Relaxed point defects in BiInK2S4 (P2/c)

Each is one defect in a periodic cell, named by the atoms that it adds and removes. Nearby atoms may have rearranged, and its site needn't be the most stable one. Unless it was free, the lattice is the bulk crystal's, which may come from another functional.

One S vacancy (Bi6In6K12S23, charge +2), relaxed in r2SCAN+rVV10:
47
Lattice="-2.0781 -8.0407 6.5808 7.6614 -8.0407 -0.0229 5.5833 8.0407 6.5579" pbc="T T T"
Bi 7.156 -7.051 1.58
K 3.317 -4.974 1.629
K 3.321 -1.047 1.646
S 0.612 -1.131 3.133
S 4.892 -7.039 3.33
S 0.491 -4.956 3.253
S 8.147 -4.94 3.253
S 5.137 -3.101 3.353
S 5.015 0.999 3.517
In 5.975 -5.21 4.659
In 6.096 -13.051 4.913
Bi 6.11 -9.154 4.899
K 2.262 -7.057 4.922
K 2.279 -3.046 4.91
K 9.924 -3.021 4.884
Bi 6.121 -0.918 4.862
K 2.27 0.976 4.951
In 6.125 3.082 4.998
S -0.429 -6.977 6.42
S 7.226 -6.799 6.369
S 7.247 1.147 6.391
S 7.144 -11.165 6.505
S 7.122 4.965 6.516
S 4.065 -12.987 6.615
S 4.218 -4.823 6.585
S 4.021 3.115 6.637
S 3.959 -9.144 6.724
S 3.971 -1.152 6.719
S 11.595 -1.107 6.672
Bi 5.155 -6.989 8.136
In 5.078 -11.086 8.186
K 8.893 -9.033 8.156
K 1.246 -5.087 8.195
K 8.884 -4.977 8.235
K 8.895 -0.985 8.154
Bi 5.054 1.051 8.216
In 5.08 4.99 8.222
In 4.798 -2.999 8.391
S 6.193 -1.183 9.617
S 6.211 -9.115 9.674
S 6.046 -4.878 9.773
S 10.658 -3.073 9.883
S 10.556 -6.922 9.967
S 2.864 -3.156 9.979
K 7.867 -6.983 11.468
K 7.857 -3.025 11.517
Bi 4.004 -1.01 11.535

One S vacancy (Bi6In6K12S23, charge -2), relaxed in r2SCAN+rVV10:
47
Lattice="-2.0781 -8.0407 6.5808 7.6614 -8.0407 -0.0229 5.5833 8.0407 6.5579" pbc="T T T"
K 3.264 -0.888 1.51
Bi 7.128 -6.964 1.627
K 3.286 -5.011 1.637
S 8.322 -4.964 2.961
S 4.94 -2.911 3.101
S 0.621 -1.099 3.097
S 0.456 -4.909 3.203
S 5.012 -6.839 3.447
S 4.998 0.979 3.517
K 9.996 -3.126 4.807
In 6.062 -13.029 4.884
Bi 6.106 -9.01 4.914
K 2.312 -6.921 4.946
K 2.301 -3.061 4.912
Bi 5.985 -1.152 4.888
K 2.2 1.048 4.873
In 6.141 3.011 4.937
In 6.269 -4.737 5.072
S 7.118 -11.147 6.444
S -0.462 -6.882 6.379
S 7.197 1.046 6.472
S 7.112 4.942 6.522
S 3.995 -12.973 6.588
S 7.319 -7.151 6.551
S 3.786 -0.968 6.591
S 4.018 3.084 6.607
S 3.946 -9.143 6.651
S 3.934 -5.066 6.705
S 11.503 -1.189 6.706
In 5.416 -3.05 8.03
K 8.778 -4.975 8.147
In 5.055 -11.07 8.164
Bi 5.093 -6.993 8.205
K 1.296 -5.036 8.192
Bi 5.022 0.983 8.201
In 5.007 5.005 8.201
K 8.915 -9.181 8.257
K 8.858 -0.949 8.314
S 6.168 -9.253 9.746
S 3.118 -3.171 9.901
S 10.592 -3.105 9.861
S 6.242 -0.859 9.929
S 10.476 -6.928 9.972
S 6.168 -5.169 9.977
K 7.8 -3.035 11.474
Bi 4.018 -1.048 11.468
K 7.844 -7.162 11.563

One S vacancy (Bi6In6K12S23, charge +1, atomic moments summing to 0.6 μB), loosely relaxed in r2SCAN+rVV10:
47
Lattice="-2.0781 -8.0407 6.5808 7.6614 -8.0407 -0.0229 5.5833 8.0407 6.5579" pbc="T T T"
Bi 7.156 -7.039 1.575
K 3.312 -4.98 1.623
K 3.343 -1.025 1.68
S 0.608 -1.127 3.121
S 8.163 -4.951 3.223
S 0.498 -4.947 3.25
S 4.893 -7.033 3.334
S 5.138 -3.142 3.362
S 5.032 1.113 3.432
In 6.004 -5.199 4.692
In 6.091 -13.039 4.903
Bi 6.107 -9.115 4.909
K 2.266 -7.042 4.935
K 2.282 -3.026 4.911
K 9.894 -3.028 4.898
K 2.321 0.979 4.902
In 6.081 3.015 4.938
Bi 6.283 -1.166 5.054
S 7.245 -6.821 6.335
S -0.427 -6.951 6.425
S 7.241 1.137 6.398
S 7.134 -11.146 6.5
S 7.101 4.939 6.494
S 4.056 -12.98 6.612
S 4.199 -4.829 6.58
S 4.007 3.103 6.635
S 3.948 -9.148 6.728
S 3.961 -1.156 6.746
S 11.586 -1.111 6.673
K 8.881 -9.004 8.149
K 8.869 -1.004 8.141
In 5.075 -11.081 8.2
Bi 5.078 -6.994 8.227
K 1.258 -5.031 8.179
K 8.864 -4.95 8.182
Bi 5.052 1.047 8.209
In 5.065 4.989 8.209
In 4.812 -2.998 8.371
S 6.189 -1.166 9.649
S 6.217 -9.126 9.684
S 6.075 -4.864 9.757
S 10.653 -3.074 9.879
S 10.544 -6.905 9.964
S 2.866 -3.11 9.98
K 7.855 -6.991 11.467
K 7.854 -3.023 11.516
Bi 4 -1.027 11.52

One S vacancy (Bi6In6K12S23, charge -1, atomic moments summing to 0.7 μB), relaxed in r2SCAN+rVV10:
47
Lattice="-2.0781 -8.0407 6.5808 7.6614 -8.0407 -0.0229 5.5833 8.0407 6.5579" pbc="T T T"
Bi 7.13 -6.974 1.637
K 3.296 -4.997 1.642
K 3.28 -0.942 1.561
S 8.25 -4.949 3.084
S 0.613 -1.107 3.113
S 0.465 -4.921 3.21
S 4.995 -2.98 3.203
S 5.013 -6.832 3.472
S 5.012 0.975 3.53
K 10.017 -3.082 4.805
In 6.071 -13.033 4.893
Bi 6.105 -9.033 4.917
K 2.277 -6.991 4.916
K 2.278 -3.063 4.918
Bi 6.056 -1.142 4.938
K 2.223 1.016 4.897
In 6.144 3.023 4.924
In 6.177 -4.79 5.056
S -0.454 -6.912 6.389
S 7.222 1.081 6.445
S 7.12 -11.153 6.472
S 7.283 -7.057 6.503
S 7.115 4.948 6.506
S 4.015 -12.975 6.602
S 3.836 -1.03 6.635
S 4.027 3.095 6.598
S 3.94 -9.154 6.681
S 3.911 -5.064 6.669
S 11.543 -1.149 6.689
In 5.226 -3.078 8.045
K 8.815 -4.952 8.134
In 5.062 -11.076 8.182
K 8.901 -9.127 8.228
Bi 5.09 -7.016 8.205
K 1.252 -5.059 8.218
Bi 5.037 1.012 8.198
In 5.023 5.007 8.196
K 8.901 -0.925 8.28
S 6.182 -9.217 9.732
S 6.227 -0.987 9.798
S 6.148 -5.07 9.879
S 3.096 -3.165 9.87
S 10.613 -3.091 9.865
S 10.501 -6.916 9.958
K 7.849 -7.094 11.516
K 7.822 -3.038 11.485
Bi 4.025 -1.042 11.46

One S vacancy (Bi6In6K12S23, charge -3, atomic moments summing to 0.7 μB), relaxed in r2SCAN+rVV10:
47
Lattice="-2.0781 -8.0407 6.5808 7.6614 -8.0407 -0.0229 5.5833 8.0407 6.5579" pbc="T T T"
Bi 7.126 -6.966 1.624
K 3.299 -5.006 1.648
K 3.295 -0.902 1.576
S 8.339 -4.96 2.931
S 0.611 -1.101 3.105
S 0.475 -4.895 3.218
S 5.008 -2.979 3.171
S 4.979 -6.91 3.392
S 4.903 1.203 3.365
K 9.93 -3.132 4.835
In 6.068 -13.033 4.886
Bi 6.093 -8.998 4.927
K 2.319 -6.925 4.949
K 2.33 -3.021 4.907
K 2.223 1.04 4.869
In 6.075 2.988 4.884
Bi 6.181 -1.205 4.999
In 6.318 -4.746 5.113
S 7.095 -11.134 6.428
S -0.444 -6.874 6.392
S 7.195 1.078 6.463
S 7.103 4.929 6.524
S 3.985 -12.984 6.579
S 7.331 -7.233 6.56
S 3.838 -0.981 6.632
S 3.987 3.085 6.628
S 3.917 -9.154 6.658
S 3.926 -5.032 6.652
S 11.507 -1.199 6.701
In 5.44 -3.045 8
K 8.741 -5.014 8.137
K 1.285 -4.928 8.118
In 5.041 -11.065 8.182
Bi 5.008 -6.958 8.246
Bi 5.019 0.974 8.197
In 5.002 4.992 8.209
K 8.938 -9.192 8.262
K 8.831 -0.992 8.264
S 6.201 -9.225 9.713
S 10.576 -3.135 9.847
S 3.073 -3.121 9.945
S 6.255 -0.85 9.931
S 10.481 -6.935 9.975
S 6.168 -5.199 9.998
K 7.788 -3.042 11.466
Bi 4.025 -1.062 11.48
K 7.847 -7.181 11.562

One Bi vacancy (Bi5In6K12S24, charge -3), relaxed in r2SCAN+rVV10:
47
Lattice="-2.0781 -8.0407 6.5808 7.6614 -8.0407 -0.0229 5.5833 8.0407 6.5579" pbc="T T T"
K 3.409 -5.038 1.617
K 3.237 -0.974 1.638
S 0.474 -4.961 3.197
S 0.624 -1.184 3.18
S 8.144 -4.88 3.253
S 5.028 -3.063 3.331
S 4.972 1.1 3.418
S 4.943 -6.942 3.478
Bi 6.153 -8.999 4.775
In 6.125 -5.063 4.804
K 2.204 1.002 4.821
K 2.27 -7.056 4.927
K 2.244 -3.114 4.942
K 9.943 -3.031 4.892
Bi 6.1 -1.068 4.907
In 6.102 3.07 4.895
In 6.069 -13.063 5.029
S -0.421 -6.951 6.357
S 7.278 -6.942 6.431
S 7.234 1.137 6.403
S 7.164 -11.147 6.523
S 7.116 -3.09 6.517
S 7.156 4.944 6.503
S 4.015 -12.914 6.553
S 4.071 -4.946 6.624
S 4.037 3.082 6.586
S 11.615 -1.162 6.659
S 3.896 -1.129 6.68
S 3.932 -9.132 6.79
In 5.071 -11.223 8.173
K 8.888 -9.084 8.203
Bi 5.075 -7.05 8.187
K 1.126 -5.088 8.235
K 8.902 -4.982 8.184
In 5.062 -3.046 8.22
K 8.977 -0.95 8.174
Bi 5.06 1.041 8.212
In 5.069 5.088 8.207
S 6.221 -1.107 9.634
S 6.206 -9.122 9.725
S 6.125 -4.929 9.83
S 2.995 -3.149 9.862
S 10.662 -3.085 9.859
S 10.519 -6.935 9.953
K 7.879 -2.949 11.473
K 7.919 -7.013 11.575
Bi 3.98 -0.934 11.626

One Bi vacancy (Bi5In6K12S24, charge -2, atomic moments summing to 0.6 μB), relaxed in r2SCAN+rVV10:
47
Lattice="-2.0781 -8.0407 6.5808 7.6614 -8.0407 -0.0229 5.5833 8.0407 6.5579" pbc="T T T"
K 3.411 -5.05 1.616
K 3.239 -0.969 1.641
S 0.465 -4.954 3.195
S 8.145 -4.892 3.241
S 0.596 -1.175 3.191
S 5.026 -3.071 3.334
S 4.974 1.107 3.421
S 4.984 -6.972 3.494
Bi 6.157 -9.016 4.779
In 6.139 -5.048 4.816
K 2.213 1.008 4.829
K 2.275 -7.048 4.923
K 2.249 -3.11 4.936
K 9.934 -3.037 4.898
Bi 6.097 -1.069 4.906
In 6.104 3.07 4.903
In 6.065 -13.064 5.008
S -0.433 -6.948 6.349
S 7.257 -6.97 6.408
S 7.226 1.132 6.4
S 7.148 -11.126 6.492
S 7.116 -3.092 6.517
S 7.154 4.956 6.499
S 4.024 -12.907 6.552
S 4.076 -4.942 6.623
S 11.63 -1.156 6.65
S 4.042 3.084 6.593
S 3.905 -1.131 6.678
S 3.963 -9.138 6.773
In 5.065 -11.221 8.188
K 8.889 -9.082 8.202
Bi 5.073 -7.04 8.202
K 1.131 -5.069 8.232
K 8.898 -4.995 8.184
In 5.063 -3.043 8.22
K 8.971 -0.954 8.168
Bi 5.06 1.039 8.204
In 5.069 5.08 8.2
S 6.197 -9.134 9.718
S 6.201 -1.107 9.654
S 6.117 -4.926 9.83
S 3.005 -3.12 9.89
S 10.662 -3.072 9.867
S 10.526 -6.946 9.968
K 7.872 -2.953 11.475
K 7.91 -7.014 11.572
Bi 3.979 -0.937 11.623

One In vacancy (Bi6In5K12S24, charge -3), relaxed in r2SCAN+rVV10:
47
Lattice="-2.0781 -8.0407 6.5808 7.6614 -8.0407 -0.0229 5.5833 8.0407 6.5579" pbc="T T T"
Bi 7.135 -6.85 1.65
K 3.422 -4.891 1.591
K 3.371 -1.011 1.631
S 0.63 -1.146 3.092
S 0.481 -4.932 3.184
S 4.953 -6.88 3.35
S 8.22 -5.146 3.388
S 5 -3.076 3.458
S 4.936 1.102 3.45
K 2.272 -6.911 4.84
K 9.88 -3.069 4.846
Bi 6.144 -1.122 4.825
In 6.086 -4.981 4.863
K 2.277 -3.047 4.917
In 6.13 3.021 4.913
In 6.079 -13.002 4.962
Bi 6.094 -9.153 4.983
K 2.266 0.863 4.989
S 7.228 -11.142 6.362
S -0.385 -6.934 6.402
S 7.265 1.188 6.449
S 4.022 -13.093 6.498
S 7.216 -6.991 6.462
S 7.166 -3.115 6.527
S 7.135 4.963 6.49
S 3.847 -8.927 6.554
S 4.048 -4.94 6.646
S 4.029 3.091 6.599
S 11.579 -1.167 6.65
S 3.904 -1.153 6.786
K 8.817 -9.126 8.224
Bi 5.048 -7.139 8.19
K 1.145 -4.989 8.246
K 8.881 -5.043 8.198
In 5.061 -3.069 8.203
K 8.905 -0.974 8.168
Bi 5.075 1.023 8.181
In 5.064 5.035 8.206
S 6.218 -1.11 9.694
S 6.239 -9.016 9.824
S 6.097 -4.897 9.814
S 10.617 -3.099 9.844
S 10.556 -6.957 9.94
S 2.986 -3.122 9.925
K 7.861 -7.02 11.488
K 7.907 -3.007 11.534
Bi 4.002 -1.015 11.507

One interstitial S atom (Bi6In6K12S25, charge -2), loosely relaxed in r2SCAN+rVV10:
49
Lattice="-2.0781 -8.0407 6.5808 7.6614 -8.0407 -0.0229 5.5833 8.0407 6.5579" pbc="T T T"
Bi 7.129 -7.003 1.535
K 3.43 -4.869 1.571
K 3.362 -1.19 1.794
S 0.384 -4.768 3.14
S 0.595 -1.11 3.144
S 8.266 -5.039 3.233
S 5.05 -6.892 3.423
S 5.199 -3.14 3.448
S 5.012 1.132 3.606
K 2.15 -6.869 4.012
In 6.023 -13.004 4.871
K 2.326 -3.067 4.917
K 10.003 -3.08 4.871
K 2.262 0.975 4.949
In 6.192 3.074 4.907
Bi 6.124 -9.109 4.978
In 6.181 -4.988 5.005
Bi 6.245 -1.043 4.955
S -0.583 -6.863 6.276
S 7.292 -11.195 6.433
S 7.198 -6.959 6.389
S 7.35 -3.055 6.529
S 7.304 1.158 6.526
S 7.083 4.998 6.523
S 4.011 -13.057 6.578
S 4.015 3.118 6.601
S 2.454 -7.207 6.687
S 4.231 -4.623 6.693
S 11.549 -1.111 6.666
S 3.948 -1.036 6.687
S 4.194 -9.627 6.955
Bi 4.606 -7.061 7.977
Bi 4.982 1.068 8.109
K 8.896 -9.079 8.167
K 8.819 -5.056 8.232
K 1.266 -5.043 8.222
K 8.934 -1.008 8.208
In 4.991 5.072 8.193
In 5.221 -3.056 8.297
In 5.37 -11.172 8.385
S 6.148 -1.137 9.654
S 6.313 -9.169 9.805
S 10.496 -6.958 9.894
S 6.154 -4.894 9.903
S 3.003 -3.111 9.904
S 10.565 -3.079 9.883
K 7.833 -7.022 11.449
Bi 3.987 -1.001 11.452
K 7.828 -2.867 11.578

One interstitial S atom (Bi6In6K12S25, charge -1, atomic moments summing to 0.7 μB), loosely relaxed in r2SCAN+rVV10:
49
Lattice="-2.0781 -8.0407 6.5808 7.6614 -8.0407 -0.0229 5.5833 8.0407 6.5579" pbc="T T T"
Bi 7.147 -7.014 1.566
K 3.409 -4.887 1.565
K 3.273 -1.198 1.799
S 0.4 -4.754 3.129
S 8.265 -5.019 3.242
S 0.572 -1.106 3.176
S 5.031 -6.89 3.389
S 5.16 -3.141 3.443
S 5.023 1.165 3.581
K 2.107 -6.816 4.18
In 6.051 -13.007 4.887
K 2.3 -3.024 4.941
K 9.982 -3.045 4.867
In 6.134 3.097 4.922
Bi 6.088 -9.115 4.972
In 6.153 -5.005 4.979
Bi 6.203 -1.024 4.956
K 2.272 0.998 4.956
S -0.475 -6.886 6.28
S 7.207 -6.935 6.415
S 7.241 -11.185 6.465
S 7.258 -3.061 6.518
S 7.283 1.167 6.484
S 7.088 4.995 6.492
S 4.037 -13.067 6.592
S 4.004 3.141 6.61
S 2.862 -7.576 6.712
S 4.162 -4.718 6.69
S 11.565 -1.086 6.663
S 3.934 -1.037 6.706
S 4.093 -9.645 6.857
K 1.33 -5.165 8.134
Bi 5.005 1.102 8.131
K 8.881 -9.067 8.186
Bi 4.923 -6.925 8.197
K 8.857 -5.007 8.209
In 5.119 -2.981 8.225
K 8.916 -0.987 8.19
In 4.987 5.09 8.181
In 5.264 -11.204 8.375
S 6.161 -1.118 9.65
S 6.258 -9.142 9.78
S 6.115 -4.892 9.844
S 10.516 -6.919 9.915
S 2.981 -3.1 9.88
S 10.585 -3.059 9.886
Bi 4.005 -0.996 11.434
K 7.845 -7.015 11.459
K 7.812 -2.957 11.505

One interstitial K atom (Bi6In6K13S24, charge +1), relaxed in r2SCAN+rVV10:
49
Lattice="-2.0781 -8.0407 6.5808 7.6614 -8.0407 -0.0229 5.5833 8.0407 6.5579" pbc="T T T"
K 3.386 -5.008 1.543
Bi 7.171 -7.004 1.606
K 3.225 -1.436 1.787
S 0.501 -4.872 3.156
S 0.608 -1.123 3.155
S 8.168 -4.945 3.254
S 5.037 -6.915 3.373
S 5.126 -3.145 3.356
S 5.016 1.139 3.499
K 2.232 -7.009 4.372
In 6.092 -13.002 4.848
Bi 6.108 -9.091 4.893
In 6.142 -4.996 4.926
Bi 6.14 -1.055 4.933
K 2.295 0.993 4.92
In 6.141 3.04 4.921
K 2.265 -3.063 4.967
K 9.954 -3.011 4.955
S -0.439 -6.849 6.333
S 7.29 -6.924 6.415
S 7.27 1.105 6.401
S 7.127 -11.125 6.462
S 7.177 -3.098 6.507
S 7.144 4.932 6.451
S 4.072 -13.001 6.599
S 4.128 -4.903 6.599
S 4.056 3.108 6.589
S 3.973 -9.27 6.724
S 3.971 -1.112 6.67
S 11.648 -1.096 6.671
K 2.26 -7.017 7.263
K 8.942 -1.033 8.135
Bi 5.06 1.053 8.149
In 5.075 -11.127 8.204
K 8.966 -9.009 8.168
K 8.944 -4.983 8.182
In 5.108 -3.042 8.174
In 5.071 5.024 8.162
Bi 5.313 -7.03 8.283
K 1.04 -4.665 8.456
S 6.214 -1.162 9.634
S 6.284 -9.173 9.687
S 6.158 -4.968 9.797
S 10.574 -6.918 9.942
S 3.078 -3.075 9.904
S 10.667 -3.063 9.857
K 7.895 -3.053 11.446
Bi 4.064 -1.016 11.445
K 7.915 -7.041 11.493

One interstitial Bi atom (Bi7In6K12S24, charge +5), relaxed in r2SCAN+rVV10:
49
Lattice="-2.0781 -8.0407 6.5808 7.6614 -8.0407 -0.0229 5.5833 8.0407 6.5579" pbc="T T T"
K 3.035 -0.85 1.52
K 3.308 -5.057 1.587
Bi 6.832 -7.446 1.73
S 0.58 -4.914 3.064
S 0.411 -1.238 3.088
S 5.299 1.092 3.27
S 4.713 -2.95 3.386
S 4.82 -7.039 3.467
S 7.972 -5.832 4.366
In 6.23 -13.033 4.567
In 5.826 -4.688 4.823
K 2.748 0.618 4.805
Bi 5.909 -9.115 4.855
K 2.074 -6.825 4.854
K 9.905 -3.208 4.898
K 2.245 -3.04 4.934
In 6.227 3.024 4.932
Bi 6.231 -1.022 5.06
S 7.603 -7.057 6.031
S 7.343 -11.137 6.301
S 7.313 1.046 6.391
S 3.635 -8.719 6.518
S 7.145 -3.097 6.501
S 4.104 2.967 6.478
S 7.159 4.918 6.466
S -0.557 -6.569 6.58
S 4.189 -4.983 6.627
S 11.497 -1.215 6.671
S 4.07 -1.215 6.756
S 4.127 -12.588 6.914
K 8.977 -5.07 8.04
In 5.036 4.844 8.042
Bi 6.363 -12.577 8.083
In 4.159 -10.336 8.188
K 8.978 -9.039 8.174
Bi 5.229 -6.89 8.184
K 1.788 -5.007 8.169
K 8.818 -1.089 8.227
Bi 5.101 0.993 8.172
In 5.22 -2.973 8.289
S 6.14 -9.608 9.469
S 6.177 -4.928 9.769
S 10.628 -3.155 9.827
S 6.207 -1.069 9.792
S 10.604 -6.932 9.961
S 3.09 -3.015 9.956
K 7.906 -7.08 11.429
K 7.887 -3.024 11.449
Bi 4.063 -1.101 11.453

One interstitial Bi atom (Bi7In6K12S24, charge +3), loosely relaxed in r2SCAN+rVV10:
49
Lattice="-2.0781 -8.0407 6.5808 7.6614 -8.0407 -0.0229 5.5833 8.0407 6.5579" pbc="T T T"
K 3.365 -5.047 1.473
Bi 7.217 -7.006 1.59
K 3.107 -1.503 1.897
S 0.455 -4.853 3.112
S 0.515 -1.126 3.223
S 5.074 -6.914 3.282
S 8.18 -4.952 3.29
S 5.103 -3.223 3.349
S 4.901 1.112 3.336
K 2.237 -6.967 4.223
In 6.105 -12.977 4.843
Bi 6.07 -9.086 4.828
In 6.141 -5.079 4.864
Bi 6.083 -1.155 4.945
K 2.276 0.969 4.901
K 2.171 -3.093 4.982
K 9.954 -3.004 5.002
In 6.162 3.108 4.964
S 7.194 1.094 6.299
S 7.311 -6.924 6.413
S -0.227 -6.821 6.389
S 7.029 -11.064 6.471
S 7.055 -3.146 6.478
S 4.048 3.085 6.534
S 7.144 4.946 6.474
S 4.099 -12.997 6.598
S 4.018 -4.98 6.593
S 3.951 -1.168 6.654
S 11.685 -1.07 6.662
S 3.813 -9.165 6.768
Bi 2.505 -6.988 7.352
K 8.928 -1.034 8.066
Bi 5.037 1.062 8.136
In 5.026 5.023 8.134
In 5.062 -11.194 8.249
K 9 -8.997 8.182
K 8.965 -4.969 8.17
In 5.087 -2.997 8.232
Bi 5.553 -7.07 8.369
K 0.978 -4.492 8.488
S 6.231 -1.151 9.605
S 6.308 -9.221 9.709
S 6.163 -4.948 9.81
S 10.637 -3.043 9.842
S 10.604 -6.898 9.98
S 3.119 -3.047 9.951
K 7.935 -7.039 11.516
K 7.882 -3.029 11.46
Bi 4.127 -0.983 11.473

One interstitial Bi atom (Bi7In6K12S24, charge +4, atomic moments summing to 0.7 μB), loosely relaxed in r2SCAN+rVV10:
49
Lattice="-2.0781 -8.0407 6.5808 7.6614 -8.0407 -0.0229 5.5833 8.0407 6.5579" pbc="T T T"
K 3.329 -5.018 1.563
K 2.981 -0.808 1.591
Bi 6.891 -7.326 1.722
S 0.581 -4.912 3.028
S 0.386 -1.179 3.117
S 4.851 -6.936 3.438
S 4.9 -3.135 3.5
S 5.15 0.975 3.455
S 8.204 -5.561 3.692
In 6.216 -13.025 4.523
K 2.087 -6.809 4.837
K 2.371 -3.097 4.846
Bi 5.927 -9.038 4.871
K 9.915 -3.164 4.896
In 6.078 -5.024 5.013
K 2.491 0.666 5.031
In 6.192 2.976 4.956
Bi 6.2 -1.103 5.066
S 7.45 -11.02 6.047
S 7.247 -7.028 6.333
S 7.323 1.036 6.413
S 7.198 -3.191 6.543
S 4.081 2.995 6.504
S 7.145 4.927 6.481
S 3.564 -8.732 6.567
S -0.552 -6.492 6.555
S 11.53 -1.195 6.634
S 4.151 -4.971 6.683
S 4.095 -1.253 6.735
S 4.166 -12.558 6.862
Bi 6.452 -12.325 7.983
K 8.978 -9.069 8.131
K 8.964 -5.118 8.111
In 4.999 4.896 8.053
In 4.05 -10.362 8.215
Bi 5.161 -6.923 8.215
K 8.858 -1.076 8.209
Bi 5.129 0.988 8.151
K 1.763 -5.128 8.314
In 5.223 -3.039 8.289
S 6.131 -9.633 9.355
S 6.149 -4.975 9.827
S 10.613 -3.148 9.798
S 6.226 -1.09 9.755
S 10.603 -6.965 9.955
S 3.091 -3.021 9.96
K 7.896 -7.117 11.409
K 7.872 -3.022 11.425
Bi 4.062 -1.099 11.457

One interstitial Bi atom (Bi7In6K12S24, charge +2, atomic moments summing to 0.8 μB), loosely relaxed in r2SCAN+rVV10:
49
Lattice="-2.0781 -8.0407 6.5808 7.6614 -8.0407 -0.0229 5.5833 8.0407 6.5579" pbc="T T T"
K 3.488 -4.871 1.444
Bi 7.241 -7.003 1.616
K 3.223 -1.287 1.914
S 0.383 -4.787 3.136
S 0.562 -1.11 3.218
S 5.164 -6.878 3.315
S 8.235 -4.952 3.291
S 5.151 -3.154 3.398
K 2.259 -6.947 3.461
S 5.022 1.111 3.459
In 6.081 -12.943 4.849
Bi 6.121 -9.076 4.908
In 6.195 -5.041 4.926
K 2.287 0.979 4.945
K 2.204 -3.086 4.968
K 9.948 -3.007 4.982
Bi 6.086 -1.059 5
In 6.115 3.023 4.987
S -0.273 -6.818 6.292
S 7.267 -6.942 6.446
S 7.106 -11.088 6.522
S 7.072 -3.17 6.546
S 7.24 1.111 6.506
S 7.119 4.959 6.505
S 4.132 -12.991 6.621
Bi 2.473 -7.068 6.596
S 4.047 -4.938 6.596
S 4.003 3.094 6.593
S 3.915 -1.147 6.702
S 11.653 -1.061 6.694
S 3.928 -9.285 6.803
K 8.928 -1.158 8.058
K 8.932 -9.024 8.222
K 8.905 -5.013 8.229
Bi 4.929 1.073 8.165
In 5.01 5.066 8.164
In 5.131 -11.179 8.303
In 5.056 -3.048 8.261
Bi 5.317 -7.058 8.431
K 1.113 -4.773 8.45
S 6.164 -1.228 9.641
S 6.266 -9.163 9.772
S 6.127 -4.979 9.866
S 10.609 -3.024 9.872
S 10.543 -6.908 10.012
S 3.047 -3.077 9.965
K 7.873 -3.027 11.475
Bi 4.088 -1.04 11.47
K 7.892 -7.027 11.566

One interstitial In atom (Bi6In7K12S24, charge +3), loosely relaxed in r2SCAN+rVV10:
49
Lattice="-2.0781 -8.0407 6.5808 7.6614 -8.0407 -0.0229 5.5833 8.0407 6.5579" pbc="T T T"
K 3.362 -5.067 1.469
Bi 7.282 -7.019 1.641
K 3.077 -1.487 1.892
S 5.117 -6.907 3.218
S 0.448 -4.869 3.152
S 8.165 -4.946 3.317
S 5.059 -3.229 3.349
S 0.486 -1.148 3.264
S 4.855 1.126 3.286
K 2.313 -6.998 4.277
In 6.076 -12.867 4.801
Bi 6.024 -9.049 4.849
In 6.098 -5.078 4.879
Bi 6.027 -1.146 4.936
K 2.259 0.964 4.912
In 6.111 3.059 4.947
K 2.165 -3.116 5.016
K 9.918 -2.997 5.043
S 7.17 1.07 6.303
S 7.253 -6.929 6.406
S 6.993 -11.028 6.481
S 6.984 -3.175 6.487
S 7.124 4.887 6.487
S 4.155 -13.003 6.603
S 0.131 -6.903 6.591
S 3.894 -5.083 6.642
S 4.022 3.066 6.557
S 3.912 -1.175 6.698
S 11.709 -1.07 6.68
S 3.685 -9.018 6.755
In 2.441 -6.972 7.406
K 8.903 -1.041 8.037
In 5.009 5.002 8.136
K 8.964 -8.942 8.23
K 8.93 -5.002 8.195
Bi 5.039 1.041 8.166
In 5.036 -11.176 8.279
Bi 5.423 -7.064 8.347
In 5.051 -3.018 8.253
K 0.987 -4.444 8.508
S 6.234 -1.158 9.614
S 6.239 -9.236 9.712
S 6.108 -4.939 9.821
S 10.594 -3.014 9.814
S 3.099 -2.973 10.012
S 10.652 -6.884 10.078
K 7.918 -7.045 11.525
K 7.871 -3.032 11.495
Bi 4.186 -1.025 11.526

One interstitial In atom (Bi6In7K12S24, charge +1), loosely relaxed in r2SCAN+rVV10:
49
Lattice="-2.0781 -8.0407 6.5808 7.6614 -8.0407 -0.0229 5.5833 8.0407 6.5579" pbc="T T T"
Bi 7.159 -6.993 1.577
K 3.348 -5.01 1.553
K 3.16 -1.474 1.818
S 0.449 -4.861 3.119
S 0.557 -1.13 3.174
S 8.159 -4.947 3.255
S 5.018 -6.912 3.362
S 5.121 -3.163 3.368
S 5.055 1.146 3.437
K 2.165 -6.975 4.337
In 6.045 -13.009 4.844
Bi 6.093 -9.084 4.888
In 6.133 -5.026 4.909
K 9.967 -3.027 4.946
Bi 6.137 -1.071 4.932
K 2.321 0.98 4.86
In 6.142 3.059 4.919
K 2.238 -3.119 4.975
S -0.46 -6.807 6.29
S 7.102 -11.109 6.446
S 7.34 -6.931 6.394
S 7.252 1.105 6.396
S 7.119 4.936 6.443
S 7.157 -3.103 6.49
S 4.021 -12.989 6.61
S 4.128 -4.95 6.63
S 3.963 -1.136 6.635
S 4.039 3.102 6.564
S 11.629 -1.091 6.669
S 3.973 -9.24 6.813
In 2.485 -7.038 7.349
K 8.977 -9.043 8.143
K 8.922 -1.024 8.132
Bi 5.034 1.056 8.129
In 5.037 5.029 8.148
In 5.08 -11.146 8.216
K 8.947 -4.968 8.169
In 5.096 -3.036 8.182
Bi 5.459 -7.03 8.336
K 0.998 -4.649 8.421
S 6.188 -1.153 9.614
S 6.326 -9.188 9.719
S 6.198 -4.932 9.824
S 10.535 -6.933 9.907
S 3.078 -3.084 9.892
S 10.632 -3.055 9.865
Bi 4.049 -0.984 11.442
K 7.911 -7.036 11.512
K 7.879 -2.978 11.486
